Relaxed crystal structures

Y2Fe8Co9 (R-3m), relaxed in r2SCAN:
{"group": "R-3m", "cell": {"a": 8.45, "c": 12.124}, "sites": [["Y", "6c", 0, 0, 0.3473], ["Fe", "6c", 0, 0, 0.0986], ["Co", "9d", 0.5, 0, 0.5], ["Fe", "18f", 0.2998, 0, 0], ["Co", "18h", 0.1645, 0.8355, 0.1728]]}

Y2Fe15Al2 (R-3m), relaxed in r2SCAN:
{"group": "R-3m", "cell": {"a": 8.588, "c": 12.496}, "sites": [["Y", "6c", 0, 0, 0.3474], ["Al", "6c", 0, 0, 0.1035], ["Fe", "9d", 0.5, 0, 0.5], ["Fe", "18f", 0.2955, 0, 0], ["Fe", "18h", 0.1667, 0.8333, 0.1765]]}

Y2Fe6Co9Ni2 (R-3m), relaxed in r2SCAN:
{"group": "R-3m", "cell": {"a": 8.428, "c": 12.007}, "sites": [["Y", "6c", 0, 0, 0.3414], ["Ni", "6c", 0, 0, 0.0969], ["Co", "9d", 0.5, 0, 0.5], ["Fe", "18f", 0.3039, 0, 0], ["Co", "18h", 0.1643, 0.8357, 0.1731]]}

Lu2Fe17 (R-3m), relaxed in r2SCAN:
{"group": "R-3m", "cell": {"a": 8.491, "c": 12.288}, "sites": [["Lu", "6c", 0, 0, 0.3388], ["Fe", "6c", 0, 0, 0.0972], ["Fe", "9d", 0.5, 0, 0.5], ["Fe", "18f", 0.2949, 0, 0], ["Fe", "18h", 0.1672, 0.8328, 0.1792]]}
